Relaxed point defects in Bi2Ti4O11 (C2/c)

Each is one defect in a periodic cell, named by the atoms that it adds and removes. Nearby atoms may have rearranged, and its site needn't be the most stable one. Unless it was free, the lattice is the bulk crystal's, which may come from another functional.

Ti in place of one O atom (Bi12O65Ti25, charge +5, atomic moments summing to 0.9 μB), loosely relaxed in r2SCAN:
102
Lattice="7.3363 -5.7069 0.0081 7.3363 5.7069 0.0081 -0.8034 0 14.9788" pbc="T T T"
Ti 2.117 1.018 0.248
Ti 9.451 2.877 0.241
Ti 9.435 -0.929 0.281
O 9.304 -2.825 0.523
O 2.02 -0.923 0.479
O 9.289 0.979 0.463
O 6.46 4.807 1.089
O 3.838 -2.836 1.226
O 11.19 -0.916 1.226
O 6.41 0.971 1.174
O 6.433 -2.841 1.26
O 3.871 0.975 1.279
O 8.418 -4.725 1.947
O 8.382 -0.931 1.949
O 8.369 2.882 1.886
Ti 8.003 4.784 2.01
Ti 7.977 0.972 2.059
Ti 7.994 -2.848 2.171
Bi 4.542 -0.967 2.441
Bi 11.892 0.811 2.464
Bi 4.618 2.635 2.608
O 9.943 -2.848 3.344
O 2.535 -1.005 3.296
O 9.871 0.967 3.255
O 7.196 4.881 3.691
O 7.247 1.096 3.772
O 7.318 -2.799 3.945
O 4.503 0.858 4.034
O 4.473 -2.905 4.08
O 11.817 -0.772 4.145
Bi 9.618 2.662 4.642
Bi 9.715 -1.084 4.662
Bi 2.432 0.703 4.709
Ti 6.154 4.693 5.126
Ti 5.94 -2.819 5.165
Ti 6.254 0.956 5.302
O 5.744 2.88 5.409
O 6.038 -0.963 5.617
O 6.205 -4.653 5.798
O 3.123 -0.919 6.146
O 10.334 1 6.212
O 10.329 -2.609 6.296
O 7.807 4.53 6.275
O 7.707 1.121 6.412
O 4.863 -2.794 6.918
O 4.914 1.003 6.88
O 12.522 -0.822 7.024
Ti 4.875 2.88 7.213
Ti 4.884 -0.871 7.276
Ti 11.904 1.092 7.318
Ti 7.011 -5.564 7.412
Ti 1.952 -1.142 7.629
O 1.335 1.145 7.591
Ti 8.978 0.89 7.687
Ti 9.347 -2.807 7.898
O 8.8 -0.998 7.919
O 9.127 2.817 8.103
O 6.213 2.863 8.431
O 6.123 -0.989 8.606
O 6.068 -4.531 8.705
O 3.51 -0.826 8.719
O 10.768 0.794 8.762
O 3.591 2.753 8.775
O 7.868 4.911 9.07
O 7.966 0.971 9.415
O 8.143 -2.832 9.571
Ti 7.626 2.862 9.604
Ti 7.611 -0.936 9.663
Ti 7.695 -4.651 9.875
Bi 4.055 -2.63 10.225
Bi 11.541 -0.689 10.361
Bi 4.207 1.055 10.378
O 2.072 0.834 10.808
O 9.437 -0.844 10.9
O 9.314 2.999 10.875
O 6.604 2.892 11.122
O 6.678 -0.984 11.233
O 6.67 -4.874 11.29
O 11.308 1.11 11.648
O 3.988 -0.941 11.687
O 3.946 2.878 11.652
Bi 9.258 -2.56 12.34
Bi 9.245 1.152 12.364
Bi 1.927 -0.838 12.456
Ti 5.851 2.898 12.838
Ti 5.863 -0.949 12.898
Ti 5.822 -4.721 12.97
O 12.711 -0.927 13.002
O 5.443 0.97 13.007
O 5.489 -2.837 13.108
O 9.953 -0.937 13.706
O 9.998 2.872 13.716
O 7.386 -0.935 13.839
O 2.648 0.95 13.756
O 7.402 2.903 13.75
O 7.358 -4.775 13.883
O 4.525 -0.938 14.521
O 11.838 0.968 14.506
O 4.542 2.866 14.472
Ti 11.697 -0.975 14.707
Ti 4.388 0.967 14.66
Ti 4.392 -2.842 14.752

Ti in place of one O atom (Bi12O65Ti25, charge -1, atomic moments summing to 0.9 μB), relaxed in r2SCAN:
102
Lattice="7.3363 -5.7069 0.0081 7.3363 5.7069 0.0081 -0.8034 0 14.9788" pbc="T T T"
Ti 9.435 -0.947 0.216
Ti 2.132 0.999 0.294
Ti 9.496 2.819 0.303
O 9.267 -2.821 0.504
O 2.025 -0.915 0.558
O 9.3 0.96 0.595
O 6.467 0.944 1.139
O 6.489 4.713 1.138
O 6.428 -2.744 1.231
O 3.862 1.058 1.236
O 3.878 -2.769 1.296
O 11.219 -0.951 1.287
O 8.342 -4.721 1.91
O 8.4 -0.934 1.97
O 8.417 2.854 1.995
Ti 7.98 -2.818 2.14
Ti 7.994 0.938 2.132
Ti 8.009 4.753 2.106
Bi 4.585 -1.157 2.671
Bi 11.909 0.715 2.711
Bi 4.592 2.682 2.658
O 9.873 -2.862 3.325
O 2.521 -0.941 3.321
O 9.863 0.908 3.371
O 7.141 4.834 3.744
O 7.239 -2.768 3.841
O 7.164 1.038 3.787
O 4.421 -2.854 4.087
O 11.749 -1.005 4.127
O 4.436 0.976 4.145
Bi 2.364 0.785 4.745
Bi 9.691 2.672 4.714
Bi 9.7 -1.192 4.808
Ti 6.28 -2.858 5.433
Ti 6.225 0.952 5.383
Ti 6.236 4.782 5.364
O 13.091 0.974 5.457
O 5.89 -0.95 5.556
O 5.91 2.884 5.588
O 10.35 -2.863 6.249
O 3.042 -0.838 6.155
O 10.274 1.003 6.187
O 7.693 0.91 6.437
O 7.71 4.982 6.379
O 7.719 -2.998 6.548
O 4.86 -2.841 6.884
O 12.165 -0.913 6.919
O 4.917 0.976 7.033
Ti 11.981 0.972 7.112
Ti 4.832 2.883 7.249
Ti 4.829 -0.949 7.259
Ti 1.759 -0.996 7.588
Ti 9.122 -2.875 7.804
Ti 8.988 0.947 7.753
O 8.847 2.887 7.935
O 9.012 -0.971 8.038
O 1.805 0.873 8.364
O 5.975 -4.696 8.465
O 6.174 -0.981 8.542
O 6.134 2.97 8.583
O 3.54 -1.184 8.679
O 10.783 1.047 8.734
O 3.572 2.929 8.787
Ti 7.397 -4.698 9.483
O 8.06 -2.873 9.548
O 8.005 0.993 9.457
O 7.903 4.838 9.466
Ti 7.663 -0.96 9.618
Ti 7.648 2.879 9.649
Ti 2.422 -0.406 10.112
Bi 4.205 -3.022 10.17
Bi 11.442 -0.948 10.183
Bi 4.64 1.241 10.186
O 9.495 3.159 10.68
O 9.438 -0.917 10.827
O 6.615 -4.608 11.175
O 6.714 -0.908 11.236
O 6.818 2.901 11.302
O 3.972 -0.854 11.56
O 4.135 2.892 11.583
O 11.29 0.971 11.656
Bi 9.263 -3.496 11.888
Bi 9.253 0.763 12.361
Bi 2.023 -0.965 12.746
Ti 5.815 -0.932 12.824
Ti 5.887 -4.732 12.886
Ti 5.886 2.92 12.904
O 12.776 -0.911 13.046
O 5.464 -2.836 13.076
O 5.478 0.996 13.062
O 7.484 -4.816 13.745
O 2.67 1 13.735
O 9.972 -0.69 13.811
O 7.307 -0.86 13.901
O 10.031 2.466 13.87
O 7.389 2.935 13.93
O 4.391 -0.951 14.41
O 4.514 2.89 14.471
O 12.074 0.955 14.595
Ti 4.387 -2.886 14.747
Ti 4.419 0.974 14.715
Ti 11.719 -0.93 14.756

Ti in place of one Bi atom (Bi11O66Ti25, charge +1), loosely relaxed in r2SCAN:
102
Lattice="7.3363 -5.7069 0.0081 7.3363 5.7069 0.0081 -0.8034 0 14.9788" pbc="T T T"
Ti 9.483 -0.928 0.253
Ti 2.135 0.979 0.26
Ti 9.469 2.89 0.258
O 9.344 -2.842 0.491
O 2.049 -0.942 0.496
O 9.37 0.951 0.507
O 6.499 -2.843 1.14
O 6.477 0.938 1.134
O 6.534 4.751 1.132
O 3.873 1.028 1.246
O 3.893 -2.842 1.263
O 11.245 -0.96 1.3
O 8.388 -4.75 1.906
O 8.392 -0.937 1.896
O 8.367 2.839 1.872
Ti 8.034 -2.855 2.138
Ti 8.006 0.947 2.073
Ti 8.083 4.772 2.191
Bi 4.488 2.772 2.607
Bi 4.478 -1.167 2.658
Bi 11.91 0.776 2.72
O 9.814 -2.765 3.301
O 2.457 -1.145 3.296
O 9.857 0.939 3.371
O 7.153 -2.724 3.761
O 7.208 1.006 3.771
O 7.114 4.709 3.754
O 4.44 -2.873 4.135
O 11.76 -0.975 4.155
O 4.375 0.961 4.193
Bi 9.683 -1.122 4.748
Bi 9.69 2.759 4.735
Ti 6.275 -2.835 5.361
Ti 6.369 0.953 5.369
Ti 6.271 4.737 5.374
O 5.878 -4.754 5.564
O 5.862 -0.925 5.583
Ti 3.315 0.95 5.619
O 5.865 2.836 5.604
O 10.344 -2.957 6.178
O 3.005 -0.807 6.181
O 10.395 1.006 6.281
O 7.747 -2.803 6.423
O 7.731 4.691 6.44
O 7.77 0.934 6.456
O 4.738 0.962 6.861
O 4.925 -2.839 6.993
O 12.218 -0.948 6.996
Ti 12.133 0.97 7.239
Ti 4.868 -1.021 7.336
Ti 4.866 2.951 7.343
Ti 1.688 -0.98 7.75
Ti 9.013 -2.851 7.782
Ti 9.148 0.944 7.753
O 9.004 -0.96 8.036
O 1.642 0.937 7.972
O 8.982 2.835 8.038
O 6.125 -4.775 8.559
O 6.167 -0.848 8.558
O 6.156 2.746 8.568
O 3.504 -1.023 8.722
O 3.494 2.804 8.72
O 10.862 0.917 8.793
O 7.968 -2.857 9.41
O 7.988 4.74 9.413
O 8.055 0.943 9.481
Ti 7.592 -4.762 9.611
Ti 7.674 -0.92 9.67
Ti 7.669 2.825 9.666
Bi 4.133 -2.639 10.243
Bi 11.491 -0.692 10.245
Bi 4.129 1.181 10.225
O 9.425 -0.954 10.873
O 2.069 0.978 10.85
O 9.413 2.883 10.889
O 6.673 -4.846 11.204
O 6.688 -1.032 11.21
O 6.686 2.799 11.21
O 3.998 -0.91 11.649
O 11.332 0.99 11.67
O 4.011 2.874 11.657
Bi 1.945 -0.697 12.338
Bi 9.31 -2.617 12.386
Bi 9.29 1.186 12.394
Ti 5.871 -4.754 12.887
Ti 5.86 -0.947 12.889
Ti 5.859 2.854 12.888
O 5.482 -2.86 13.056
O 5.48 0.945 13.057
O 5.486 4.748 13.065
O 2.664 0.919 13.723
O 10.008 2.801 13.747
O 7.416 -4.769 13.818
O 7.408 -0.952 13.827
O 10.013 -0.971 13.753
O 7.413 2.83 13.821
O 4.537 -0.961 14.471
O 11.897 0.941 14.496
O 4.546 2.841 14.478
Ti 4.396 0.932 14.736
Ti 4.43 -2.877 14.75
Ti 11.806 -0.966 14.784

Bi in place of one O atom (Bi13O65Ti24, charge +1), loosely relaxed in r2SCAN:
102
Lattice="7.3363 -5.7069 0.0081 7.3363 5.7069 0.0081 -0.8034 0 14.9788" pbc="T T T"
Ti 9.442 -0.927 0.316
Ti 2.133 0.942 0.278
Ti 9.505 2.836 0.317
O 9.337 -2.867 0.494
O 2.043 -0.978 0.556
O 9.305 0.939 0.576
O 6.485 0.907 1.127
O 6.504 4.678 1.14
O 6.474 -2.797 1.152
O 3.892 -2.838 1.301
O 11.229 -0.921 1.266
O 3.884 0.953 1.271
O 8.359 -4.763 1.916
O 8.41 -0.966 1.992
O 8.416 2.829 2.002
Ti 7.985 -2.875 2.133
Ti 8.008 4.73 2.138
Ti 7.981 0.933 2.154
Bi 4.557 -1.156 2.665
Bi 11.909 0.75 2.708
Bi 4.567 2.639 2.67
O 9.827 -2.898 3.322
O 2.501 -0.963 3.333
O 9.845 0.904 3.358
O 7.094 -2.797 3.738
O 7.12 1.008 3.782
O 7.13 4.821 3.758
O 4.374 -2.87 4.127
O 11.732 -1.004 4.103
O 4.399 0.949 4.135
Bi 9.666 -1.16 4.719
Bi 9.627 2.676 4.706
Bi 2.338 0.786 4.753
Ti 6.169 -2.832 5.359
Ti 6.179 0.954 5.394
Ti 6.201 4.746 5.369
O 13.123 0.966 5.511
O 5.793 -0.932 5.571
O 5.817 2.861 5.561
O 10.35 -2.864 6.15
O 3.017 -0.885 6.188
O 10.269 1.062 6.203
O 7.729 -2.791 6.295
O 7.669 0.994 6.42
O 7.7 4.733 6.394
O 12.186 -0.936 6.899
O 4.917 -2.841 7.004
Ti 11.974 0.947 7.149
O 4.862 0.984 7.05
Ti 4.753 -0.951 7.308
Ti 4.774 2.882 7.287
Ti 9.056 -2.848 7.571
Ti 1.753 -0.907 7.615
Ti 8.984 0.978 7.726
O 1.571 0.984 7.884
O 8.822 -0.928 7.954
O 8.869 2.896 8.046
O 5.933 -4.845 8.511
O 10.747 -2.567 8.632
O 3.421 -1.092 8.682
O 6.056 -0.811 8.691
O 10.726 0.834 8.703
O 6.072 2.842 8.702
O 7.805 -2.848 9.252
O 7.966 0.982 9.448
Ti 7.362 -4.694 9.508
O 0.701 -0.823 9.472
Ti 7.808 -1.046 9.601
Ti 7.822 3.045 9.666
Bi 5.647 0.956 10.053
Bi 4.145 -2.887 10.162
Bi 11.442 -0.986 10.157
Bi 2.767 1.076 10.358
O 9.377 -1.041 10.823
O 9.407 2.878 10.856
O 6.629 -4.663 11.171
O 6.796 -0.847 11.245
O 6.737 2.769 11.248
O 11.309 0.988 11.634
O 3.859 2.804 11.623
O 4.243 -1.338 11.736
Bi 9.29 1.067 12.358
Bi 2.221 -0.86 12.528
Bi 9.249 -2.63 12.602
Ti 5.906 -4.805 12.891
Ti 5.853 -1.006 12.861
Ti 5.892 2.842 12.935
O 5.472 0.909 13.043
O 5.438 4.712 13.01
O 5.652 -2.932 13.226
O 7.469 -4.911 13.794
O 9.995 -0.878 13.753
O 2.675 1.044 13.765
O 10.022 2.539 13.845
O 7.412 -0.982 13.889
O 7.388 2.832 13.904
O 4.4 -0.99 14.401
O 11.989 0.887 14.542
O 4.539 2.83 14.473
Ti 4.437 -2.928 14.743
Ti 4.409 0.918 14.735
Ti 11.753 -0.977 14.771

Bi in place of one O atom (Bi13O65Ti24, charge +3), loosely relaxed in r2SCAN:
102
Lattice="7.3363 -5.7069 0.0081 7.3363 5.7069 0.0081 -0.8034 0 14.9788" pbc="T T T"
Ti 2.103 0.961 0.275
Ti 9.452 2.851 0.34
Ti 9.472 -0.931 0.356
O 9.375 -2.836 0.532
O 2.025 -0.939 0.518
O 9.295 0.966 0.516
O 6.496 -2.812 1.11
O 6.463 0.99 1.125
O 6.504 4.728 1.112
O 3.878 0.979 1.245
O 3.878 -2.827 1.255
O 11.222 -0.874 1.274
O 8.367 -4.748 1.941
O 8.397 -0.94 1.99
O 8.413 2.859 2.004
Ti 7.982 -2.861 2.147
Ti 7.952 0.956 2.141
Ti 7.993 4.763 2.161
Bi 4.557 2.635 2.648
Bi 4.542 -1.124 2.662
Bi 11.928 0.767 2.735
O 9.827 -2.893 3.335
O 2.485 -0.953 3.338
O 9.852 0.913 3.353
O 7.097 -2.786 3.758
O 7.129 1.019 3.783
O 7.089 4.812 3.757
O 4.377 -2.845 4.117
O 11.728 -0.991 4.13
O 4.42 0.936 4.116
Bi 9.654 -1.121 4.699
Bi 9.637 2.669 4.711
Bi 2.356 0.795 4.753
Ti 6.151 -2.858 5.368
Ti 6.188 0.957 5.399
Ti 6.148 4.756 5.371
O 13.051 0.961 5.506
O 5.837 -0.948 5.617
O 5.844 2.873 5.619
O 10.353 -2.808 6.196
O 3.027 -0.892 6.211
O 10.261 1.01 6.213
O 7.686 -2.955 6.381
O 7.666 0.951 6.439
O 7.699 4.876 6.376
O 4.879 -2.832 7.005
O 12.229 -0.942 7.014
O 4.845 0.97 7.007
Ti 11.949 0.961 7.189
Ti 4.808 -0.942 7.318
Ti 4.8 2.864 7.333
Ti 9.063 -2.836 7.568
Ti 1.718 -0.974 7.561
Ti 8.983 0.942 7.737
O 8.83 -0.975 7.998
O 8.857 2.87 7.996
O 1.7 0.954 8.077
O 5.933 -4.731 8.563
O 3.402 -1.094 8.742
O 6.071 -0.829 8.733
O 10.719 0.887 8.719
O 6.088 2.738 8.734
O 3.4 3.002 8.714
O 7.969 -2.928 9.425
O 0.632 -0.883 9.391
Ti 7.362 -4.755 9.536
O 8.001 0.949 9.502
Ti 7.807 -1.123 9.658
Ti 7.836 3.02 9.659
Bi 2.97 0.964 9.984
Bi 4.15 -2.729 10.205
Bi 11.478 -0.937 10.161
Bi 5.799 0.972 10.251
O 9.408 -0.992 10.873
O 9.417 2.884 10.866
O 6.698 -4.782 11.219
O 6.758 -0.988 11.267
O 6.796 2.881 11.279
O 3.953 -0.916 11.585
O 11.328 0.946 11.618
O 4 2.849 11.577
Bi 9.334 0.992 12.345
Bi 9.424 -2.702 12.559
Bi 2.017 -1.025 12.571
Ti 5.856 -4.751 12.874
Ti 5.87 2.899 12.938
O 5.432 -2.86 13.041
Ti 5.901 -0.987 12.954
O 5.536 0.951 13.058
O 5.45 4.771 13.067
O 9.977 -0.902 13.737
O 2.641 0.91 13.715
O 9.961 2.842 13.726
O 7.361 -4.742 13.879
O 7.392 -1.01 13.915
O 7.363 2.924 13.923
O 4.497 -0.952 14.443
O 4.448 2.859 14.415
O 11.844 0.958 14.488
Ti 4.386 0.938 14.712
Ti 4.401 -2.88 14.756
Ti 11.749 -0.937 14.776

Bi in place of one O atom (Bi13O65Ti24, charge +5), loosely relaxed in r2SCAN:
102
Lattice="7.3363 -5.7069 0.0081 7.3363 5.7069 0.0081 -0.8034 0 14.9788" pbc="T T T"
Ti 2.102 0.942 0.298
Ti 9.439 2.843 0.338
Ti 9.463 -0.927 0.365
O 9.393 -2.835 0.508
O 1.983 -0.955 0.519
O 9.275 0.967 0.519
O 6.497 -2.836 1.128
O 6.44 1.114 1.134
O 6.49 4.629 1.118
O 3.884 -2.828 1.242
O 11.215 -0.883 1.262
O 3.862 0.981 1.264
O 8.361 -4.758 1.958
O 8.355 -0.938 1.958
O 8.444 2.855 2.037
Ti 7.945 0.963 2.132
Ti 7.986 -2.862 2.155
Ti 7.992 4.752 2.155
Bi 4.561 2.665 2.628
Bi 4.555 -1.122 2.668
Bi 11.917 0.782 2.704
O 9.826 -2.88 3.332
O 2.496 -0.954 3.33
O 9.848 0.898 3.34
O 7.114 -2.803 3.776
O 7.148 1.007 3.791
O 7.107 4.818 3.775
O 4.382 -2.857 4.106
O 11.741 -0.972 4.13
O 4.431 0.952 4.118
Bi 9.666 -1.077 4.698
Bi 2.356 0.839 4.685
Bi 9.627 2.703 4.651
Ti 6.132 4.771 5.347
Ti 6.156 -2.867 5.361
Ti 6.184 0.957 5.375
O 13.058 0.966 5.542
O 5.829 -0.95 5.586
O 5.841 2.874 5.61
O 10.357 -2.815 6.23
O 3.023 -0.906 6.194
O 10.234 0.983 6.197
O 7.677 -2.914 6.425
O 7.657 4.866 6.415
O 7.661 0.945 6.455
O 4.857 -2.834 7.014
O 12.154 -0.944 7.015
O 4.922 0.968 7.051
Ti 11.898 0.974 7.17
Ti 4.856 -0.952 7.29
Ti 4.818 2.878 7.287
Ti 1.733 -0.955 7.501
Ti 9.066 -2.849 7.576
Ti 8.977 0.944 7.715
O 8.9 2.92 8.04
O 8.965 -0.997 8.101
O 1.557 0.94 8.092
O 5.814 -4.815 8.629
O 6.166 -0.908 8.648
O 3.466 -0.833 8.742
O 10.67 1.021 8.721
O 6.149 2.896 8.7
O 3.458 2.686 8.758
O 7.898 0.96 9.434
Ti 7.28 -4.745 9.499
O 7.984 -2.953 9.504
O 0.759 -0.812 9.61
Ti 7.824 -1.146 9.694
Ti 7.883 3.077 9.663
Bi 2.865 0.841 9.961
Bi 5.818 1.017 9.976
Bi 11.408 -0.948 10.153
Bi 4.137 -2.874 10.286
O 9.37 -0.965 10.918
O 9.395 2.81 10.858
O 6.772 -4.751 11.239
O 6.702 -0.677 11.21
O 6.794 2.585 11.243
O 4.126 2.935 11.536
O 3.846 -0.932 11.562
O 11.325 0.924 11.6
Bi 9.266 0.899 12.353
Bi 1.97 -1.123 12.622
Bi 9.693 -2.734 12.775
Ti 5.897 -4.734 12.88
Ti 5.905 -0.947 12.937
Ti 5.855 2.855 12.882
O 5.424 -2.829 12.987
O 5.478 0.96 13.113
O 5.512 4.767 13.088
O 2.63 0.769 13.749
O 9.965 2.859 13.741
O 7.434 -0.998 13.832
O 10 -0.791 13.751
O 7.362 -4.7 13.905
O 7.347 2.9 13.901
O 4.231 2.868 14.263
O 4.583 -0.954 14.498
O 11.891 0.97 14.496
Ti 4.372 0.906 14.737
Ti 4.417 -2.865 14.764
Ti 11.782 -0.894 14.762

Bi in place of one O atom (Bi13O65Ti24, charge -1), loosely relaxed in r2SCAN:
102
Lattice="7.3363 -5.7069 0.0081 7.3363 5.7069 0.0081 -0.8034 0 14.9788" pbc="T T T"
Ti 9.498 -0.919 0.301
Ti 2.183 0.96 0.28
Ti 9.511 2.835 0.317
O 9.384 -2.836 0.547
O 2.055 -0.945 0.558
O 9.377 0.962 0.672
O 6.533 0.994 1.102
O 6.542 4.626 1.136
O 6.516 -2.732 1.161
O 3.928 -2.778 1.319
O 11.275 -0.97 1.347
O 3.925 0.993 1.294
O 8.358 -4.746 1.903
O 8.429 -0.939 2.017
Ti 8.018 -2.845 2.137
O 8.461 2.856 2.052
Ti 8.026 4.754 2.148
Ti 8.008 0.95 2.158
Bi 4.545 -1.102 2.706
Bi 4.549 2.69 2.681
Bi 11.888 0.769 2.766
O 9.819 -2.883 3.351
O 2.484 -0.934 3.363
O 9.834 0.918 3.4
O 7.078 -2.807 3.731
O 7.052 4.849 3.72
O 7.09 1.012 3.771
O 4.354 -2.857 4.13
O 4.375 0.956 4.143
O 11.697 -0.973 4.158
Bi 9.617 -1.131 4.746
Bi 9.609 2.727 4.723
Bi 2.34 0.827 4.821
Ti 6.168 -2.817 5.354
Ti 6.15 0.96 5.376
Ti 6.164 4.73 5.357
O 13.127 0.965 5.518
O 5.761 -0.929 5.556
O 5.774 2.857 5.564
O 10.327 -2.836 6.153
O 3.001 -0.912 6.163
O 10.239 1.012 6.175
O 7.72 -2.709 6.271
O 7.725 4.634 6.264
O 7.633 0.956 6.398
O 4.897 -2.829 6.969
O 12.219 -0.942 6.969
O 4.795 0.969 6.996
Ti 11.94 0.977 7.122
Ti 4.72 -0.929 7.312
Ti 4.719 2.867 7.306
Ti 9.007 -2.874 7.61
Ti 1.677 -0.955 7.59
Ti 8.942 0.942 7.736
O 1.468 0.95 7.671
O 8.791 -0.943 7.965
O 8.794 2.847 7.972
O 5.841 -4.75 8.52
O 10.687 -2.617 8.62
O 3.361 -1.185 8.623
O 10.677 0.931 8.668
O 5.956 -0.773 8.783
O 5.939 2.71 8.799
O 7.777 -2.872 9.232
O 7.784 4.778 9.238
Ti 7.314 -4.752 9.485
O 7.95 0.953 9.45
Ti 7.715 -1.035 9.623
Ti 7.776 2.953 9.65
Bi 4.143 -2.835 10.132
Bi 11.459 -0.909 10.101
Bi 5.407 1.039 10.305
Bi 2.53 0.935 10.389
O 9.425 -1.038 10.808
O 9.424 2.945 10.787
O 6.646 -4.754 11.171
O 6.847 -0.981 11.307
O 6.88 2.848 11.321
O 11.349 0.961 11.633
O 4.292 3.122 11.649
O 4.24 -1.268 11.729
Bi 9.566 -2.818 12.439
Bi 9.34 0.942 12.378
Bi 2.178 -0.973 12.488
Ti 5.968 -4.754 12.919
Ti 5.894 -1.016 12.907
Ti 5.9 2.929 12.924
O 5.484 0.951 13.006
O 5.638 -2.897 13.214
O 5.611 4.801 13.187
O 7.561 -4.77 13.761
O 2.731 0.92 13.807
O 10.05 -0.589 13.87
O 10.048 2.501 13.868
O 7.394 -0.878 13.979
O 7.388 2.814 13.995
O 4.492 -0.969 14.449
O 4.457 2.877 14.403
O 12.107 0.948 14.644
Ti 4.447 0.933 14.716
Ti 4.441 -2.904 14.795
Ti 11.777 -0.92 14.806

Bi in place of one O atom (Bi13O65Ti24, charge +4, atomic moments summing to 0.8 μB), loosely relaxed in r2SCAN:
102
Lattice="7.3363 -5.7069 0.0081 7.3363 5.7069 0.0081 -0.8034 0 14.9788" pbc="T T T"
Ti 2.088 0.941 0.291
Ti 9.438 2.842 0.343
Ti 9.455 -0.927 0.362
O 9.386 -2.837 0.51
O 1.991 -0.953 0.53
O 9.278 0.969 0.531
O 6.492 -2.833 1.132
O 6.442 1.11 1.131
O 6.489 4.631 1.113
O 3.88 -2.832 1.253
O 11.213 -0.884 1.268
O 3.86 0.983 1.258
O 8.349 -4.755 1.95
O 8.353 -0.936 1.964
O 8.436 2.855 2.045
Ti 7.943 0.965 2.14
Ti 7.982 -2.86 2.158
Ti 7.989 4.752 2.156
Bi 4.546 2.661 2.639
Bi 4.537 -1.117 2.668
Bi 11.91 0.785 2.718
O 9.817 -2.877 3.332
O 2.486 -0.951 3.339
O 9.841 0.903 3.348
O 7.104 -2.788 3.773
O 7.13 1.001 3.792
O 7.098 4.812 3.769
O 4.375 -2.851 4.106
O 11.734 -0.977 4.129
O 4.418 0.951 4.121
Bi 9.665 -1.085 4.7
Bi 2.351 0.831 4.717
Bi 9.631 2.7 4.668
Ti 6.154 -2.856 5.371
Ti 6.177 0.957 5.389
Ti 6.136 4.767 5.36
O 13.058 0.968 5.517
O 5.82 -0.944 5.6
O 5.839 2.872 5.611
O 10.354 -2.83 6.207
O 3.017 -0.889 6.198
O 10.243 0.989 6.194
O 7.677 -2.927 6.41
O 7.657 0.946 6.448
O 7.666 4.875 6.407
O 4.859 -2.832 7.001
O 12.177 -0.939 7.006
O 4.883 0.969 7.068
Ti 11.923 0.974 7.17
Ti 4.83 -0.95 7.317
Ti 4.808 2.876 7.306
Ti 1.73 -0.964 7.529
Ti 9.072 -2.841 7.572
Ti 8.984 0.939 7.713
O 8.91 -0.984 8.047
O 8.877 2.89 8.008
O 1.65 0.95 8.089
O 5.891 -4.769 8.569
O 3.429 -0.994 8.75
O 6.137 -0.886 8.68
O 10.704 0.979 8.715
O 6.122 2.848 8.708
O 3.431 2.884 8.74
Ti 7.327 -4.75 9.512
O 7.987 -2.943 9.469
O 0.691 -0.851 9.493
O 7.95 0.949 9.46
Ti 7.873 3.046 9.648
Ti 7.851 -1.141 9.688
Bi 2.929 0.865 9.982
Bi 11.458 -0.967 10.149
Bi 5.826 1.008 10.068
Bi 4.148 -2.816 10.24
O 9.416 2.848 10.84
O 9.413 -0.984 10.895
O 6.723 -4.766 11.221
O 6.744 -0.782 11.237
O 6.823 2.689 11.27
O 4.107 2.874 11.53
O 3.897 -0.925 11.583
O 11.334 0.95 11.615
Bi 9.307 0.909 12.313
Bi 1.986 -1.094 12.574
Bi 9.675 -2.727 12.755
Ti 5.872 -4.74 12.871
Ti 5.899 -0.96 12.942
Ti 5.866 2.868 12.887
O 5.431 -2.838 13.025
O 5.493 0.958 13.102
O 5.483 4.764 13.079
O 2.63 0.788 13.743
O 9.956 2.856 13.747
O 9.986 -0.793 13.755
O 7.361 -4.723 13.887
O 7.409 -0.997 13.874
O 7.332 2.911 13.938
O 4.238 2.865 14.269
O 4.558 -0.954 14.5
O 11.882 0.964 14.507
Ti 4.376 0.909 14.734
Ti 4.412 -2.869 14.768
Ti 11.765 -0.904 14.768
